Relaxed structures: Pnma NiSi(001) on P63/mmc Na3P(0001)

5 cells of NiSi(001) on 4 of Na3P(0001), with [100] along [11-20]; the film is strained by +2.0% and −4.1% in the plane and +0.9% along its normal. The learned potential PET-MAD placed the film on the substrate, for up to three pairs of terminations. DFT then relaxed up to 6 Å on each side of the interface, with the rest of the substrate held and the rest of the film rigid, and the same atoms of each slab alone.

The interface (72 Na, 50 Ni, 24 P and 50 Si atoms), relaxed in r2SCAN+rVV10:
196
Lattice="4.8991 0 0 0 16.9709 0 0 0 53.76" pbc="T T F"
Na 2.451 1.418 7.406
Na 0.001 5.66 7.406
Na 2.451 9.903 7.406
Na 0.001 14.146 7.406
P 4.897 2.829 8.824
P 2.448 7.072 8.824
P 4.897 11.314 8.824
P 2.448 15.557 8.824
Na 0.001 0 8.89
Na 2.45 4.243 8.89
Na 0.001 8.486 8.89
Na 2.45 12.728 8.89
Na 2.443 1.411 10.337
Na 4.892 5.654 10.337
Na 2.443 9.897 10.337
Na 4.892 14.14 10.337
Na 4.887 2.828 11.727
Na 2.438 7.071 11.727
Na 4.887 11.314 11.727
Na 2.438 15.556 11.727
Na 0 0 13.201
P 2.45 1.414 13.201
Na 2.45 4.243 13.201
P 0 5.657 13.201
Na 0 8.485 13.201
P 2.45 9.9 13.201
Na 2.45 12.728 13.201
P 0 14.142 13.201
Na 0 2.829 14.672
Na 2.45 7.071 14.672
Na 0 11.314 14.672
Na 2.45 15.557 14.672
Na 2.45 1.414 16.097
Na 0 5.657 16.097
Na 2.45 9.9 16.097
Na 0 14.142 16.097
Na 0 0 17.568
P 0 2.829 17.568
Na 2.45 4.243 17.568
P 2.45 7.071 17.568
Na 0 8.485 17.568
P 0 11.314 17.568
Na 2.45 12.728 17.568
P 2.45 15.557 17.568
Na 2.45 1.414 19.039
Na 0 5.657 19.039
Na 2.45 9.9 19.039
Na 0 14.142 19.039
Na 0 2.829 20.464
Na 2.45 7.071 20.464
Na 0 11.314 20.464
Na 2.45 15.557 20.464
Na 0 0 21.935
P 2.45 1.414 21.935
Na 2.45 4.243 21.935
P 0 5.657 21.935
Na 0 8.485 21.935
P 2.45 9.9 21.935
Na 2.45 12.728 21.935
P 0 14.142 21.935
Na 0 2.829 23.406
Na 2.45 7.071 23.406
Na 0 11.314 23.406
Na 2.45 15.557 23.406
Na 2.45 1.414 24.831
Na 0 5.657 24.831
Na 2.45 9.9 24.831
Na 0 14.142 24.831
Na 0 0 26.303
P 0 2.829 26.303
Na 2.45 4.243 26.303
P 2.45 7.071 26.303
Na 0 8.485 26.303
P 0 11.314 26.303
Na 2.45 12.728 26.303
P 2.45 15.557 26.303
Na 2.467 9.965 27.631
Na 2.453 1.434 27.749
Na 4.889 14.11 27.722
Na 0.005 5.658 27.757
Na 0.022 11.498 29.197
Na 0.018 2.978 29.318
Na 2.464 6.962 29.267
Na 2.44 15.286 29.309
Na 0.062 8.604 29.918
Na 0.028 16.924 30.197
P 2.488 9.981 30.298
P 2.411 1.465 30.497
P 4.882 14.092 30.777
P 0.009 5.967 30.919
Na 2.49 12.578 31.479
Na 2.452 4.297 31.727
Na 2.677 7.838 32.038
Na 4.887 10.544 31.955
Na 4.676 1.974 32.144
Na 2.646 16.163 32.259
Si 0.09 13.609 33.022
Si 0.171 6.566 33.15
Si 0.129 16.664 34.188
Ni 1.422 8.312 34.335
Ni 1.401 11.951 34.252
Ni 1.494 14.842 34.35
Ni 1.51 1.536 34.448
Ni 1.507 5.138 34.351
Ni 3.906 12.125 34.44
Si 0.1 3.391 34.558
Ni 3.954 8.057 34.641
Si 0.043 10.106 34.659
Ni 3.97 5.351 34.754
Ni 3.975 14.765 34.762
Ni 3.955 1.487 35.019
Si 2.591 10.127 35.114
Si 2.587 3.38 35.316
Si 2.551 16.637 35.351
Si 2.397 6.747 35.609
Si 2.432 13.323 35.657
Si 0.565 11.786 36.429
Si 0.654 5.026 36.496
Si 0.644 8.313 36.483
Si 0.664 15.063 36.478
Si 0.733 1.515 36.568
Ni 4.109 3.253 37.019
Ni 4.063 10.004 36.963
Ni 4.085 16.8 37.046
Ni 4.073 6.689 37.116
Ni 4.083 13.423 37.135
Ni 1.646 3.286 37.707
Ni 1.602 10.071 37.669
Ni 1.64 16.76 37.72
Ni 1.645 6.647 37.794
Ni 1.643 13.395 37.793
Si 3.147 1.548 38.277
Si 3.17 4.943 38.306
Si 3.136 8.389 38.308
Si 3.164 11.682 38.293
Si 3.167 15.124 38.33
Si 0.021 3.244 39.286
Si 0.021 6.638 39.286
Si 0.021 10.032 39.286
Si 0.021 13.426 39.286
Si 0.021 16.82 39.286
Ni 1.541 1.545 39.881
Ni 1.541 4.94 39.881
Ni 1.541 8.334 39.881
Ni 1.541 11.728 39.881
Ni 1.541 15.122 39.881
Ni 3.992 1.545 40.535
Ni 3.992 4.939 40.535
Ni 3.992 8.333 40.535
Ni 3.992 11.727 40.535
Ni 3.992 15.121 40.535
Si 2.47 3.243 41.13
Si 2.47 6.637 41.13
Si 2.47 10.031 41.13
Si 2.47 13.425 41.13
Si 2.47 16.819 41.13
Si 0.715 1.547 42.088
Si 0.715 4.941 42.088
Si 0.715 8.335 42.088
Si 0.715 11.73 42.088
Si 0.715 15.124 42.088
Ni 4.098 3.244 42.677
Ni 4.098 6.638 42.677
Ni 4.098 10.032 42.677
Ni 4.098 13.426 42.677
Ni 4.098 16.82 42.677
Ni 1.631 3.244 43.321
Ni 1.631 6.638 43.321
Ni 1.631 10.032 43.321
Ni 1.631 13.426 43.321
Ni 1.631 16.82 43.321
Si 3.143 1.547 43.858
Si 3.143 4.941 43.858
Si 3.143 8.335 43.858
Si 3.143 11.729 43.858
Si 3.143 15.123 43.858
Si 0.011 3.245 44.938
Si 0.011 6.639 44.938
Si 0.011 10.033 44.938
Si 0.011 13.427 44.938
Si 0.011 16.821 44.938
Ni 1.486 1.548 45.388
Ni 1.486 4.942 45.388
Ni 1.486 8.336 45.388
Ni 1.486 11.73 45.388
Ni 1.486 15.124 45.388
Ni 3.902 1.548 46.034
Ni 3.902 4.942 46.034
Ni 3.902 8.336 46.034
Ni 3.902 11.73 46.034
Ni 3.902 15.124 46.034
Si 2.466 3.243 46.419
Si 2.466 6.637 46.419
Si 2.466 10.031 46.419
Si 2.466 13.426 46.419
Si 2.466 16.82 46.419

The strained slab of Pnma NiSi(001) alone (50 Ni and 50 Si atoms), relaxed in r2SCAN+rVV10:
100
Lattice="4.8991 0 0 0 16.9709 0 0 0 25.92" pbc="T T F"
Si 0.421 6.762 6.563
Si 0.421 13.322 6.562
Si 4.637 10.042 6.816
Si 4.831 3.348 7.147
Si 4.831 16.735 7.145
Ni 1.494 4.936 7.244
Ni 1.467 8.628 7.239
Ni 1.467 11.455 7.238
Ni 1.494 15.147 7.244
Ni 1.454 1.556 7.353
Ni 3.975 5.331 7.714
Ni 3.975 14.753 7.715
Ni 3.987 8.142 7.791
Ni 3.987 11.941 7.79
Ni 3.937 1.556 7.992
Si 2.541 3.324 8.324
Si 2.541 16.759 8.324
Si 2.334 6.744 8.361
Si 2.659 10.042 8.407
Si 2.333 13.34 8.361
Si 0.653 4.997 9.367
Si 0.679 8.354 9.396
Si 0.679 11.729 9.395
Si 0.653 15.086 9.367
Si 0.74 1.556 9.487
Ni 4.105 3.269 9.97
Ni 4.057 6.669 9.987
Ni 4.122 10.041 10.025
Ni 4.057 13.414 9.987
Ni 4.104 16.814 9.97
Ni 1.652 3.308 10.621
Ni 1.631 6.651 10.627
Ni 1.66 10.041 10.637
Ni 1.63 13.431 10.627
Ni 1.652 16.774 10.621
Si 3.16 1.556 11.199
Si 3.18 4.965 11.221
Si 3.164 8.342 11.232
Si 3.164 11.741 11.232
Si 3.18 15.117 11.221
Si 0.032 3.253 12.192
Si 0.032 6.647 12.192
Si 0.032 10.041 12.192
Si 0.032 13.435 12.192
Si 0.032 16.83 12.192
Ni 1.552 1.555 12.787
Ni 1.552 4.949 12.787
Ni 1.552 8.343 12.787
Ni 1.552 11.737 12.787
Ni 1.552 15.132 12.787
Ni 4.002 1.554 13.441
Ni 4.002 4.948 13.441
Ni 4.002 8.342 13.441
Ni 4.002 11.737 13.441
Ni 4.002 15.131 13.441
Si 2.481 3.252 14.035
Si 2.481 6.646 14.035
Si 2.481 10.04 14.035
Si 2.481 13.435 14.035
Si 2.481 16.829 14.035
Si 0.725 1.557 14.994
Si 0.725 4.951 14.994
Si 0.725 8.345 14.994
Si 0.725 11.739 14.994
Si 0.725 15.133 14.994
Ni 4.109 3.253 15.582
Ni 4.109 6.647 15.582
Ni 4.109 10.041 15.582
Ni 4.109 13.435 15.582
Ni 4.109 16.83 15.582
Ni 1.641 3.253 16.226
Ni 1.641 6.647 16.226
Ni 1.641 10.041 16.226
Ni 1.641 13.436 16.226
Ni 1.641 16.83 16.226
Si 3.153 1.556 16.764
Si 3.153 4.95 16.764
Si 3.153 8.345 16.764
Si 3.153 11.739 16.764
Si 3.153 15.133 16.764
Si 0.021 3.254 17.844
Si 0.021 6.648 17.844
Si 0.021 10.042 17.844
Si 0.021 13.437 17.844
Si 0.021 16.831 17.844
Ni 1.497 1.557 18.294
Ni 1.497 4.951 18.294
Ni 1.497 8.345 18.294
Ni 1.497 11.74 18.294
Ni 1.497 15.134 18.294
Ni 3.913 1.557 18.94
Ni 3.913 4.951 18.94
Ni 3.913 8.345 18.94
Ni 3.913 11.739 18.94
Ni 3.913 15.134 18.94
Si 2.476 3.252 19.324
Si 2.476 6.647 19.324
Si 2.476 10.041 19.324
Si 2.476 13.435 19.324
Si 2.476 16.829 19.324
